Relaxed surfaces of Sc (P63/mmc)

Miller indices refer to the conventional cell with roughly a = 3.3 Å, c = 5.2 Å. A slab's termination, or an adsorbate's site, needn't be the most stable one. Unless it was free, the lattice is the bulk crystal's, which may come from another functional.

A (0001) slab (Sc4, net moment 2.2 μB), relaxed in RPBE:
4
Lattice="3.3411 0 0 -1.6705 2.8935 0 0 0 22.873" pbc="T T F"
Sc 1.671 0.964 7.545
Sc 0 1.929 10.093
Sc 1.671 0.964 12.78
Sc 0 1.929 15.328

A (0001) slab with H added as an adsorbate (HSc12, net moment 6.3 μB), relaxed in RPBE with the first 6 atoms held:
13
Lattice="0 5.7869 0 -5.0116 2.8935 0 0 0 22.873" pbc="T T F"
Sc -1.671 0.964 6.295
Sc -3.341 3.858 6.295
Sc 0 3.858 6.295
Sc -3.341 1.929 8.843
Sc 0 1.929 8.843
Sc -1.671 4.822 8.843
Sc -1.669 0.963 11.532
Sc -3.343 3.857 11.532
Sc 0 3.86 11.532
Sc 0 1.837 14.103
Sc -3.421 1.975 14.103
Sc -1.591 4.868 14.103
H 0 0 15.155

A (0001) slab with H added as an adsorbate (HSc12, net moment 6.3 μB), relaxed in RPBE with the first 6 atoms held:
13
Lattice="0 5.7869 0 -5.0116 2.8935 0 0 0 22.873" pbc="T T F"
Sc -1.671 0.964 6.295
Sc -3.341 3.858 6.295
Sc 0 3.858 6.295
Sc -3.341 1.929 8.843
Sc 0 1.929 8.843
Sc -1.671 4.822 8.843
Sc -1.671 0.964 11.47
Sc -3.341 3.858 11.56
Sc 0 3.858 11.56
Sc -3.241 1.871 14.107
Sc -0.1 1.871 14.107
Sc -1.671 4.938 14.107
H -1.671 0.964 15.173

A (0001) slab with OH added as an adsorbate (HOSc12, net moment 6.4 μB), relaxed in RPBE with the first 6 atoms held:
14
Lattice="0 5.7869 0 -5.0116 2.8935 0 0 0 22.873" pbc="T T F"
Sc -1.671 0.964 6.295
Sc -3.341 3.858 6.295
Sc 0 3.858 6.295
Sc -3.341 1.929 8.843
Sc 0 1.929 8.843
Sc -1.671 4.822 8.843
Sc -1.671 0.972 11.539
Sc -3.335 3.855 11.539
Sc -0.006 3.855 11.539
Sc -3.288 1.96 14.114
Sc -0.054 1.96 14.114
Sc -1.671 4.761 14.114
O -1.671 2.894 15.305
H -1.671 2.894 16.278

A (0001) slab with OH added as an adsorbate (HOSc12, net moment 5.9 μB), relaxed in RPBE with the first 6 atoms held:
14
Lattice="0 5.7869 0 -5.0116 2.8935 0 0 0 22.873" pbc="T T F"
Sc -1.671 0.964 6.295
Sc -3.341 3.858 6.295
Sc 0 3.858 6.295
Sc -3.341 1.929 8.843
Sc 0 1.929 8.843
Sc -1.671 4.822 8.843
Sc -1.671 0.965 11.483
Sc -3.341 3.858 11.56
Sc 0 3.858 11.56
Sc -3.249 1.876 14.099
Sc -0.092 1.876 14.099
Sc -1.671 4.929 14.099
O -1.671 0.965 15.373
H -1.671 0.965 16.347

A (20-21) slab (Sc16, net moment 10 μB), relaxed in r2SCAN:
16
Lattice="3.2874 0 0 1.6437 11.0394 0 0 0 24.7565" pbc="T T F"
Sc 1.644 1.071 7.568
Sc 1.644 9.381 7.759
Sc 1.644 6.194 8.834
Sc 3.287 3.388 9.176
Sc 3.287 0.3 10.173
Sc 3.287 8.49 10.38
Sc 3.287 5.474 11.55
Sc 1.644 2.635 11.812
Sc 3.287 10.62 12.944
Sc 1.644 7.781 13.207
Sc 1.644 4.765 14.376
Sc 3.287 1.916 14.583
Sc 1.644 9.868 15.581
Sc 3.287 7.061 15.922
Sc 3.287 3.875 16.998
Sc 1.644 1.145 17.188

A (10-13) slab (Sc14, net moment 8.8 μB), relaxed in r2SCAN:
14
Lattice="3.2874 0 0 1.6437 10.0691 0 0 0 24.1984" pbc="T T F"
Sc 3.287 0.785 7.617
Sc 3.287 4.825 7.839
Sc 3.287 8.21 8.843
Sc 1.644 2.733 9.472
Sc 1.644 5.722 10.401
Sc 3.287 0.245 10.694
Sc 3.287 3.371 12.083
Sc 3.287 7.927 12.116
Sc 1.644 0.984 13.504
Sc 1.644 5.576 13.797
Sc 1.644 8.565 14.727
Sc 3.287 3.088 15.355
Sc 3.287 6.473 16.359
Sc 1.644 0.444 16.582
